Relaxed structures: amorphous In82Zn13Si5 oxide

A learned potential made each cell by melting and quenching, and DFT then relaxed it at 0 K.

A cell of the glass, with its volume free (In34O61Si2Zn6), relaxed in r2SCAN+rVV10:
103
Lattice="11.0235 0 0 0 11.0235 0 0 0 11.0235" pbc="T T T"
In 9.944 6.563 0.234
In 4.283 6.714 0.163
O 0 8.552 0.182
In 0.083 1.791 0.317
In 2.041 4.343 0.282
O 8.351 7.952 0.497
O 2.797 8.342 0.45
In 3.555 1.173 0.876
O 7.674 0.086 0.996
O 8.57 5.147 1.036
O 5.686 5.38 1.044
O 5.635 8.128 1.107
Si 7.381 1.703 1.209
O 3.613 3.194 1.233
O 4.833 10.646 1.212
O 10.455 0.03 1.278
In 1.256 9.916 1.282
O 0.523 3.265 1.72
O 2.962 5.781 1.722
In 7.127 6.724 1.719
Zn 1.462 6.932 1.904
Zn 4.046 8.946 1.909
O 8.647 2.234 2.111
O 6.028 1.839 2.155
O 2.225 0.471 2.54
O 10.659 6.351 2.517
In 9.701 4.299 2.582
In 9.062 0.159 2.911
Zn 3.731 4.436 2.858
O 1.5 8.693 2.965
Zn 5.466 0.023 3.146
O 9.33 9.13 3.279
In 1.133 2.115 3.505
O 4.339 9.45 3.729
O 6.741 7.295 3.754
In 6.359 2.851 3.913
O 8.01 4.432 3.982
O 7.254 10.812 3.986
O 5.163 4.487 4.077
In 10.778 7.902 4.102
O 10.364 1.124 4.156
O 2.546 3.538 4.216
O 10.744 3.712 4.315
In 2.469 10.175 4.421
In 7.833 8.819 4.706
O 4.987 1.287 4.844
In 6.474 5.705 5.052
O 1.196 6.781 5.187
O 1.906 1.012 5.281
Zn 4.924 8.374 5.305
In 1.207 4.763 5.376
O 0.601 9.556 5.475
O 7.39 2.342 5.627
In 9.104 3.571 5.65
O 9.292 7.8 5.873
In 6.664 0.376 6.006
In 10.872 0.41 5.984
In 3.437 2.379 5.975
O 3.321 9.063 6.186
O 6.398 9.323 6.231
O 5.17 6.678 6.54
O 7.662 5.217 6.718
O 8.849 10.914 6.735
O 10.572 4.681 6.773
In 1.468 8.123 6.77
O 4.831 3.724 6.959
O 2.144 3.901 7.02
In 9.501 6.252 7.546
O 0.238 1.572 7.643
In 6.753 3.357 7.577
O 8.801 2.832 7.721
O 3.443 1.061 7.793
In 3.582 5.141 7.839
In 9.194 9.153 7.845
O 6.169 1.286 7.961
O 10.914 7.769 8.149
In 4.045 8.836 8.147
O 2.688 7 8.187
In 6.46 6.531 8.26
In 10.85 3.511 8.549
O 8.189 7.516 8.558
O 2.058 9.49 8.588
In 8.855 0.973 8.703
In 1.55 0.466 8.796
Si 4.759 0.958 8.755
O 10.376 10.54 9.19
O 6.579 4.647 9.27
O 4.852 10.431 9.263
O 9.729 5.191 9.453
O 5.244 7.744 9.468
O 7.808 10.207 9.485
In 1.385 7.834 9.772
O 1.287 2.95 9.934
O 3.712 5.004 9.964
O 4.544 1.888 10.061
O 9.582 2.358 10.128
Zn 8.351 4.053 10.335
In 5.287 3.755 10.833
In 6.187 9.652 10.77
O 1.809 0.438 10.886
O 7.075 2.594 10.921
O 0.956 6.097 10.925
In 9.308 9.78 10.981

A cell of the glass, with its volume free (In34O60Si2Zn5), relaxed in r2SCAN+rVV10:
101
Lattice="10.9167 0 0 0 10.9167 0 0 0 10.9167" pbc="T T T"
O 3.704 1.934 0.033
O 5.683 3.702 0.04
In 1.286 9.545 0.048
O 1.743 4.207 0.168
In 9.832 1.673 0.47
O 4.653 6.198 0.522
Zn 2.002 1.482 0.622
Zn 9.722 8.143 0.89
O 7.816 8.242 0.923
O 5.796 0.313 0.958
O 10.757 6.263 1.144
O 2.783 10.567 1.106
Si 3.553 7.192 1.206
In 7.535 10.241 1.406
In 8.748 5.652 1.74
In 5.085 2.107 1.8
O 9.535 3.666 1.76
Zn 5.554 4.774 1.777
O 4.463 8.402 1.829
O 0.646 1.855 1.861
In 0.718 3.998 1.903
O 0.226 9.141 1.927
O 9.009 0.666 2.19
O 2.468 6.587 2.221
O 3.901 3.815 2.415
O 6.835 6.003 2.517
O 6.698 3.149 2.616
In 3.534 10.004 2.904
In 10.897 0.049 3.118
In 0.587 7.121 3.051
In 8.494 2.42 3.318
O 7.066 9.522 3.335
O 9.43 7.065 3.359
In 5.921 7.763 3.442
O 4.543 0.875 3.523
O 1.002 4.898 3.724
In 3.226 4.779 4.123
O 4.418 6.492 4.09
O 1.872 10.655 4.06
Zn 7.149 5.122 4.264
O 10.367 1.652 4.384
O 8.843 4.11 4.618
O 4.504 9.253 4.593
In 6.126 10.862 4.773
O 1.345 7.725 4.916
O 10.064 9.84 4.852
In 8.61 8.214 4.998
In 3.171 1.26 5.118
O 7.636 1.414 5.051
In 0.004 3.492 5.095
O 6.969 6.885 5.207
O 2.369 3.126 5.308
In 3.435 7.69 5.552
O 6.069 4.26 5.679
In 1.046 9.67 5.924
O 7.209 9.55 5.978
In 9.238 0.459 6.129
O 5.041 1.327 6.224
O 3.449 5.577 6.233
In 7.748 3.237 6.327
O 2.386 0.192 6.669
O 0.561 4.69 6.657
In 5.629 5.982 6.729
O 9.674 2.431 6.837
In 0.563 6.702 6.828
O 9.631 7.586 6.794
O 4.833 7.959 7.184
In 2.539 4.061 7.335
O 2.001 8.104 7.316
O 10.781 10.506 7.537
Si 5.188 1.784 7.775
O 8.416 4.658 7.845
In 6.339 9.449 7.864
O 8.088 10.915 7.886
O 6.638 2.539 8.115
O 4.062 2.865 8.251
In 1.475 0.709 8.443
In 10.32 3.696 8.385
O 1.293 2.783 8.518
In 8.778 6.582 8.489
O 5.322 0.391 8.64
O 6.11 5.904 8.764
In 3.461 7.919 8.827
O 10.722 5.817 8.851
O 2.861 5.604 9.019
O 7.8 8.317 8.954
In 9.437 9.742 9.012
Zn 7.798 1.308 9.211
O 2.65 10.026 9.348
In 7.147 4.191 9.581
O 5.188 8.809 9.777
O 8.951 2.83 9.866
O 10.657 8.421 10.073
In 3.721 3.994 10.264
O 0.505 0.597 10.37
In 1.143 6.088 10.368
In 6.464 7.272 10.49
In 4.358 10.729 10.456
O 8.565 0.065 10.558
O 8.087 5.814 10.614
O 2.558 7.699 10.848

A cell of the glass, with its volume free (In34O61Si2Zn6), relaxed in r2SCAN+rVV10:
103
Lattice="11.0012 0 0 0 11.0012 0 0 0 11.0012" pbc="T T T"
In 0.727 7.98 0.005
O 9.449 0.857 0.112
In 2.499 1.587 0.135
Zn 4.817 10.103 0.292
Si 4.309 4.467 0.748
Zn 6.671 6.762 0.676
Si 10.383 10.678 0.702
O 1.104 3.036 0.782
O 6.485 0.107 1.007
In 7.846 1.843 1.041
O 9.454 3.293 1.12
O 2.951 5.317 1.064
O 0.338 6.052 1.108
Zn 7.642 9.489 1.088
O 0.813 0.242 1.248
In 9.216 5.359 1.659
O 1.377 8.543 1.908
O 9.471 9.961 1.868
O 3.377 1.551 2.026
O 3.982 10.061 1.982
O 6.602 8.216 2.137
O 4.757 3.909 2.228
O 7.187 5.635 2.606
In 1.972 6.466 2.622
In 5.274 0.911 2.673
In 0.018 2.945 2.663
O 9.665 7.018 2.902
In 2.193 10.835 2.904
O 7.162 1.893 3.014
O 3.922 6.838 3.173
In 10.695 8.802 3.227
In 4.846 8.674 3.298
In 3.069 3.107 3.513
O 9.635 4.306 3.628
O 1.359 4.586 3.59
In 5.385 5.375 3.726
O 9.637 1.449 3.828
O 1.409 1.78 3.76
In 7.792 7.377 3.752
O 6.085 10.354 3.967
In 8.032 0.107 4.101
O 0.985 7.459 4.399
O 0.68 10.296 4.393
In 8.146 3.094 4.522
O 8.867 9.239 4.496
O 4.538 1.811 4.564
O 3.515 9.86 4.636
In 10.655 5.829 4.671
O 5.955 7.313 4.795
O 3.832 4.462 4.985
O 6.642 4.338 5.316
In 0.031 1.185 5.397
O 8.847 6.653 5.549
In 1.87 9.061 5.668
In 5.084 0.079 5.755
O 7.155 1.09 5.813
Zn 2.138 4.365 6.069
O 9.352 2.766 6.216
In 5.078 3.2 6.285
In 9.341 8.627 6.428
O 1.07 2.618 6.488
In 4.971 7.593 6.548
O 0.594 5.459 6.567
Zn 7.448 5.718 6.677
O 2.992 7.837 6.972
O 9.997 10.965 7.048
O 0.282 8.56 7.066
O 5.309 9.54 7.211
O 2.17 10.708 7.263
O 4.507 1.359 7.374
In 8.378 1.285 7.518
O 3.339 3.771 7.541
In 10.295 4.048 7.57
O 5.744 6.12 7.669
In 2.43 1.825 7.826
O 8.088 8.157 7.906
In 1.336 6.949 8.035
O 8.66 5.307 8.121
O 6.005 3.507 8.275
In 0.44 10.251 8.539
In 3.56 9.654 8.576
O 7.074 0.366 8.87
O 9.04 2.692 8.945
In 4.426 5.021 8.898
In 6.797 9.313 8.984
O 0.581 3.859 9.162
O 2.658 6.007 9.324
O 1.149 1.15 9.448
In 5.512 1.709 9.355
Zn 8.904 7.011 9.421
O 1.838 8.847 9.419
O 10.852 6.809 9.51
In 7.589 4.182 9.571
O 4.97 8.86 9.885
O 3.912 0.463 10.013
In 10.581 2.468 10.347
O 10.519 9.656 10.44
O 3.829 3.346 10.599
O 7.705 8.288 10.596
In 1.416 4.959 10.667
O 6.598 2.8 10.797
O 5.363 5.421 10.907
O 8.229 5.7 10.86

A cell of the glass, with its volume free (In34O60Si2Zn5), relaxed in r2SCAN+rVV10:
101
Lattice="11.1021 0 0 0 11.1021 0 0 0 11.1021" pbc="T T T"
O 8.878 6.682 0.027
Zn 10.968 6.385 0.131
O 10.736 4.231 0.334
O 4.923 6.07 0.349
In 5.392 10.025 0.302
In 3.134 4.982 0.354
In 2.561 8.436 0.44
O 10.552 9.307 0.494
O 7.714 4.088 0.645
In 8.503 8.584 0.795
In 4.131 1.802 0.99
O 2.516 3.053 0.985
O 0.115 0.677 1.152
O 5.921 0.664 1.522
O 4.3 8.764 1.624
In 8.12 1.121 1.711
In 0.521 2.767 1.671
In 9.086 5.093 1.759
Zn 5.385 7.067 1.879
O 10.608 6.473 2.091
O 7.144 7.833 2.14
O 8.657 10.23 2.24
O 1.564 8.79 2.347
O 9.572 2.796 2.357
O 2.76 5.537 2.393
In 10.786 9.862 2.614
O 3.357 0.559 2.753
In 1.304 6.786 3.16
Zn 3.276 3.976 3.395
In 3.414 9.49 3.374
O 7.791 4.824 3.486
In 5.446 0.87 3.595
O 1.455 2.978 3.602
O 5.37 6.276 3.646
O 7.575 1.302 3.748
O 4.856 2.917 3.662
In 7.478 9.03 3.809
O 9.827 8.587 4.027
O 5.458 9.827 4.068
O 0.093 0.05 4.188
In 8.634 3.003 4.241
Si 6.781 5.808 4.295
In 1.915 1.074 4.442
O 2.76 7.772 4.591
O 0.483 5.949 4.84
O 7.713 7.061 4.821
O 2.854 10.453 5.167
In 9.876 6.926 5.369
O 10.039 3.714 5.519
In 1.011 4.028 5.499
O 3.31 4.453 5.468
In 4.055 6.388 5.472
O 7.918 9.963 5.595
In 10.025 10.098 5.582
O 5.457 0.986 5.711
O 6.216 5.115 5.694
In 5.277 3.176 5.758
Zn 4.888 10.206 5.945
O 7.518 2.842 6.15
In 7.517 0.755 6.296
O 1.571 2.048 6.308
O 5.366 7.714 6.416
O 11.067 8.425 6.443
In 2.143 8.896 6.382
Zn 6.919 6.645 6.856
O 8.866 6.117 7.049
O 9.618 0.373 7.073
In 8.97 3.941 7.284
O 1.054 4.464 7.545
O 2.849 7.238 7.521
O 4.063 9.821 7.581
O 4.71 2.904 7.73
O 1.291 10.216 7.84
In 0.256 1.262 7.886
In 2.697 3.227 8.071
O 6.893 0.613 8.29
In 4.726 7.944 8.418
In 10.878 8.979 8.513
O 10.021 2.711 8.58
In 1.603 6.064 8.711
O 8.853 8.88 8.666
O 6.422 6.713 8.882
O 1.98 1.564 9.076
O 7.994 4.526 9.09
In 8.637 6.786 9.068
In 2.972 10.805 9.073
O 10.892 6.996 9.212
In 5.697 1.918 9.257
O 3.111 4.807 9.39
In 8.399 10.843 9.364
O 10.552 11.021 9.645
O 4.014 8.939 10.087
O 4.444 0.552 10.356
In 9.161 3.237 10.387
In 6.344 5.001 10.431
O 7.229 9.656 10.678
O 1.716 10.201 10.743
O 8.286 1.365 10.774
O 5.19 3.209 10.762
O 1.801 6.647 10.939
Si 0.193 10.69 11.055
